Relaxed structures from a DFT study of these cases:
- atomic Cl on the Ir(111) surface; 1.7 Cl atoms/nm²
- subsurface interstitial Cl under the Ir(111) surface; 1.7 Cl atoms/nm²

They can include metastable forms, forms that only their symmetry keeps from distorting, and reference structures, such as a clean host or a free molecule. Many lattices were held, and may come from another functional. Learned potentials proposed many of the starting structures, and made any amorphous part.

A slab (1 Cl and 54 Ir atoms), relaxed in rev-vdW-DF2 with the first 18 atoms held:
55
Lattice="8.1915 0 0 -4.0958 7.0941 0 0 0 24.6" pbc="T T F"
Ir 1.365 0.788 5.5
Ir 4.096 0.788 5.5
Ir 6.826 0.788 5.5
Ir 0 3.153 5.5
Ir 2.731 3.153 5.5
Ir 5.461 3.153 5.5
Ir -1.365 5.518 5.5
Ir 1.365 5.518 5.5
Ir 4.096 5.518 5.5
Ir 0 0 7.73
Ir 2.731 0 7.73
Ir 5.461 0 7.73
Ir -1.365 2.365 7.73
Ir 1.365 2.365 7.73
Ir 4.096 2.365 7.73
Ir -2.73 4.729 7.73
Ir 0 4.729 7.73
Ir 2.73 4.729 7.73
Ir 0 1.577 9.936
Ir 2.729 1.578 9.938
Ir 5.463 1.578 9.938
Ir -1.364 3.941 9.936
Ir 1.365 3.941 9.936
Ir 4.096 3.936 9.942
Ir -2.726 6.308 9.942
Ir 0 6.303 9.938
Ir 2.726 6.308 9.942
Ir 4.096 5.517 12.149
Ir 1.363 0.784 12.174
Ir 4.096 0.788 12.164
Ir 6.828 0.784 12.175
Ir 0 3.153 12.166
Ir 2.732 3.156 12.174
Ir 5.459 3.156 12.175
Ir -1.369 5.517 12.174
Ir 1.369 5.517 12.175
Ir 0 0.018 14.405
Ir 2.731 0 14.378
Ir 5.46 0 14.379
Ir -1.359 2.368 14.387
Ir 1.357 2.369 14.387
Ir 4.095 2.363 14.379
Ir -2.714 4.72 14.405
Ir 0 4.72 14.387
Ir 2.715 4.72 14.405
Ir 0 1.503 16.595
Ir 2.752 1.563 16.558
Ir 5.439 1.563 16.558
Ir 4.096 3.932 16.562
Ir -1.428 3.976 16.595
Ir 1.429 3.977 16.595
Ir -2.721 6.31 16.562
Ir 0 6.329 16.558
Ir 2.723 6.31 16.562
Cl 0 3.152 18.459

A slab (1 Cl and 54 Ir atoms), relaxed in rev-vdW-DF2 with the first 18 atoms held:
55
Lattice="8.1915 0 0 -4.0958 7.0941 0 0 0 24.6" pbc="T T F"
Ir 1.365 0.788 5.5
Ir 4.096 0.788 5.5
Ir 6.826 0.788 5.5
Ir 0 3.153 5.5
Ir 2.731 3.153 5.5
Ir 5.461 3.153 5.5
Ir -1.365 5.518 5.5
Ir 1.365 5.518 5.5
Ir 4.096 5.518 5.5
Ir 0 0 7.73
Ir 2.731 0 7.73
Ir 5.461 0 7.73
Ir -1.365 2.365 7.73
Ir 1.365 2.365 7.73
Ir 4.096 2.365 7.73
Ir -2.73 4.729 7.73
Ir 0 4.729 7.73
Ir 2.73 4.729 7.73
Ir 0 1.58 9.938
Ir 2.73 1.579 9.938
Ir 5.461 1.577 9.936
Ir -1.362 3.94 9.939
Ir 1.365 3.941 9.941
Ir 4.093 3.94 9.938
Ir -2.731 6.306 9.94
Ir 0.002 6.304 9.939
Ir 2.728 6.304 9.939
Ir 1.365 0.786 12.173
Ir 4.095 0.788 12.166
Ir 6.826 0.788 12.166
Ir -0.002 3.153 12.173
Ir 2.731 3.152 12.173
Ir 5.461 3.154 12.166
Ir -1.369 5.52 12.174
Ir 1.364 5.519 12.173
Ir 4.097 5.519 12.174
Ir 0 0 14.379
Ir 2.729 0 14.379
Ir -1.363 2.366 14.38
Ir 1.365 2.382 14.411
Ir 4.092 2.366 14.381
Ir -2.731 4.73 14.379
Ir 0.014 4.721 14.412
Ir 2.715 4.721 14.411
Ir 1.365 7.091 14.38
Ir -0.017 1.554 16.561
Ir 2.747 1.551 16.56
Ir 5.46 1.577 16.57
Ir -1.393 3.937 16.56
Ir 1.364 3.942 16.637
Ir 4.125 3.939 16.56
Ir -2.732 6.306 16.564
Ir -0.01 6.331 16.56
Ir 2.74 6.331 16.561
Cl 1.389 3.909 18.942

A slab (1 Cl and 54 Ir atoms), relaxed in rev-vdW-DF2 with the first 18 atoms held:
55
Lattice="8.1915 0 0 -4.0958 7.0941 0 0 0 24.6" pbc="T T F"
Ir 1.365 0.788 5.5
Ir 4.096 0.788 5.5
Ir 6.826 0.788 5.5
Ir 0 3.153 5.5
Ir 2.731 3.153 5.5
Ir 5.461 3.153 5.5
Ir -1.365 5.518 5.5
Ir 1.365 5.518 5.5
Ir 4.096 5.518 5.5
Ir 0 0 7.73
Ir 2.731 0 7.73
Ir 5.461 0 7.73
Ir -1.365 2.365 7.73
Ir 1.365 2.365 7.73
Ir 4.096 2.365 7.73
Ir -2.73 4.729 7.73
Ir 0 4.729 7.73
Ir 2.73 4.729 7.73
Ir -0.002 1.576 9.939
Ir 2.732 1.576 9.939
Ir 5.461 1.575 9.938
Ir -1.367 3.942 9.937
Ir 1.365 3.943 9.939
Ir 4.097 3.942 9.938
Ir -2.731 6.305 9.938
Ir 0.001 6.307 9.938
Ir 2.729 6.306 9.938
Ir 1.364 0.786 12.171
Ir 4.09 0.791 12.174
Ir 6.83 0.791 12.174
Ir -0.002 3.154 12.171
Ir 2.732 3.154 12.171
Ir 5.461 3.153 12.167
Ir -1.366 5.518 12.167
Ir 1.365 5.512 12.174
Ir 4.095 5.518 12.167
Ir 5.46 0.001 14.374
Ir 1.364 2.366 14.365
Ir 4.105 2.361 14.395
Ir 6.814 2.361 14.395
Ir -2.732 4.73 14.378
Ir -0.003 4.742 14.395
Ir 2.731 4.742 14.395
Ir -1.357 7.088 14.395
Ir 4.085 7.088 14.395
Ir 0.021 1.59 16.551
Ir 2.706 1.59 16.551
Ir 5.459 1.619 16.602
Ir -1.363 3.94 16.562
Ir 1.364 3.916 16.551
Ir 4.091 3.94 16.562
Ir -2.733 6.311 16.562
Ir -0.038 6.286 16.602
Ir 2.764 6.286 16.603
Cl 5.458 0.001 18.523

A slab (1 Cl and 54 Ir atoms), relaxed in rev-vdW-DF2 with the first 18 atoms held:
55
Lattice="8.1915 0 0 -4.0958 7.0941 0 0 0 24.6" pbc="T T F"
Ir 1.365 0.788 5.5
Ir 4.096 0.788 5.5
Ir 6.826 0.788 5.5
Ir 0 3.153 5.5
Ir 2.731 3.153 5.5
Ir 5.461 3.153 5.5
Ir -1.365 5.518 5.5
Ir 1.365 5.518 5.5
Ir 4.096 5.518 5.5
Ir 0 0 7.73
Ir 2.731 0 7.73
Ir 5.461 0 7.73
Ir -1.365 2.365 7.73
Ir 1.365 2.365 7.73
Ir 4.096 2.365 7.73
Ir -2.73 4.729 7.73
Ir 0 4.729 7.73
Ir 2.73 4.729 7.73
Ir 0.003 1.582 9.939
Ir 2.731 1.581 9.942
Ir 5.461 1.557 9.909
Ir 1.361 3.943 9.932
Ir -1.363 3.956 9.929
Ir 4.081 3.952 9.927
Ir 0.002 6.296 9.938
Ir 2.736 6.294 9.938
Ir -2.728 6.312 9.952
Ir 5.472 3.105 12.014
Ir 4.098 0.761 12.141
Ir 6.833 0.769 12.143
Ir 1.383 0.813 12.19
Ir 2.727 3.148 12.17
Ir -0.023 3.161 12.159
Ir -1.368 5.5 12.222
Ir 1.375 5.479 12.217
Ir 4.103 5.479 12.207
Ir 0.022 0.034 14.325
Cl 5.261 2.736 14.252
Ir 2.802 0.13 14.403
Ir 1.163 2.414 14.381
Ir 1.394 7.05 14.375
Ir 2.748 4.708 14.473
Ir -0.021 4.79 14.493
Ir -2.664 4.987 14.607
Ir 6.99 1.924 15.503
Ir 3.391 2.39 15.609
Ir 2.749 6.547 16.624
Ir 1.42 4.129 16.695
Ir 0.104 6.591 16.686
Ir -2.752 6.704 16.709
Ir -1.307 4.215 16.837
Ir 4.242 4.411 16.962
Ir 5.315 1.954 17.442
Ir 0.219 1.914 17.506
Ir 2.705 1.435 17.711

A slab (1 Cl and 54 Ir atoms), relaxed in rev-vdW-DF2 with the first 18 atoms held:
55
Lattice="8.1915 0 0 -4.0958 7.0941 0 0 0 24.6" pbc="T T F"
Ir 1.365 0.788 5.5
Ir 4.096 0.788 5.5
Ir 6.826 0.788 5.5
Ir 0 3.153 5.5
Ir 2.731 3.153 5.5
Ir 5.461 3.153 5.5
Ir -1.365 5.518 5.5
Ir 1.365 5.518 5.5
Ir 4.096 5.518 5.5
Ir 0 0 7.73
Ir 2.731 0 7.73
Ir 5.461 0 7.73
Ir -1.365 2.365 7.73
Ir 1.365 2.365 7.73
Ir 4.096 2.365 7.73
Ir -2.73 4.729 7.73
Ir 0 4.729 7.73
Ir 2.73 4.729 7.73
Ir -0.02 1.581 9.923
Ir 2.751 1.582 9.923
Ir -1.371 3.921 9.923
Ir 1.365 3.941 9.946
Ir 4.101 3.921 9.923
Ir -2.731 6.306 9.912
Ir 0.015 6.321 9.923
Ir 2.716 6.321 9.923
Ir 5.461 1.577 9.963
Ir 1.365 0.963 12.05
Ir -1.214 5.431 12.049
Ir 3.945 5.431 12.05
Ir -0.014 3.146 12.242
Ir 2.744 3.146 12.242
Ir 1.365 5.534 12.242
Ir 4.093 0.787 12.264
Ir 6.829 0.787 12.264
Ir 5.461 3.156 12.264
Cl -2.731 6.306 13.42
Ir 1.365 2.343 14.484
Ir -1.349 2.375 14.52
Ir 4.078 2.376 14.52
Ir -0.02 4.741 14.484
Ir 2.75 4.741 14.485
Ir 1.365 7.075 14.52
Ir 2.899 0.099 14.783
Ir 8.023 0.098 14.784
Ir 5.461 4.536 14.784
Ir 5.462 1.577 16.731
Ir 0.027 1.641 16.823
Ir 2.703 1.641 16.822
Ir -1.294 3.932 16.821
Ir 1.366 3.941 16.754
Ir 4.026 3.932 16.822
Ir 0.043 6.25 16.821
Ir -2.73 6.306 16.804
Ir 2.689 6.25 16.822

A slab (1 Cl and 54 Ir atoms), relaxed in rev-vdW-DF2 with the first 18 atoms held:
55
Lattice="8.1915 0 0 -4.0958 7.0941 0 0 0 24.6" pbc="T T F"
Ir 1.365 0.788 5.5
Ir 4.096 0.788 5.5
Ir 6.826 0.788 5.5
Ir 0 3.153 5.5
Ir 2.731 3.153 5.5
Ir 5.461 3.153 5.5
Ir -1.365 5.518 5.5
Ir 1.365 5.518 5.5
Ir 4.096 5.518 5.5
Ir 0 0 7.73
Ir 2.731 0 7.73
Ir 5.461 0 7.73
Ir -1.365 2.365 7.73
Ir 1.365 2.365 7.73
Ir 4.096 2.365 7.73
Ir -2.73 4.729 7.73
Ir 0 4.729 7.73
Ir 2.73 4.729 7.73
Ir 0 1.571 9.938
Ir 2.728 1.575 9.934
Ir 5.465 1.567 9.932
Ir -1.359 3.945 9.928
Ir 1.37 3.936 9.936
Ir 4.089 3.95 9.931
Ir -2.736 6.309 9.938
Ir -0.002 6.312 9.936
Ir 2.733 6.307 9.936
Ir 5.512 3.183 12.102
Ir 4.091 0.714 12.161
Ir 1.369 0.79 12.192
Ir 6.827 0.787 12.195
Ir -0.006 3.148 12.175
Ir 2.663 3.186 12.161
Ir -1.373 5.516 12.175
Ir 1.372 5.522 12.171
Ir 4.095 5.52 12.195
Cl 4.183 2.416 13.875
Ir 0.017 0.01 14.433
Ir -1.326 2.358 14.414
Ir 0.002 4.732 14.384
Ir -2.717 4.768 14.413
Ir 2.704 4.767 14.433
Ir 1.384 7.053 14.433
Ir 1.337 2.347 14.451
Ir -1.395 7.079 14.451
Ir 5.488 1.551 16.593
Ir 2.936 1.695 16.557
Ir -1.398 3.923 16.569
Ir 1.386 3.937 16.587
Ir 4.087 3.977 16.592
Ir 0.006 6.326 16.587
Ir 2.726 6.303 16.611
Ir -0.112 1.652 16.689
Ir -2.722 6.172 16.689
Ir 1.518 0.877 18.35
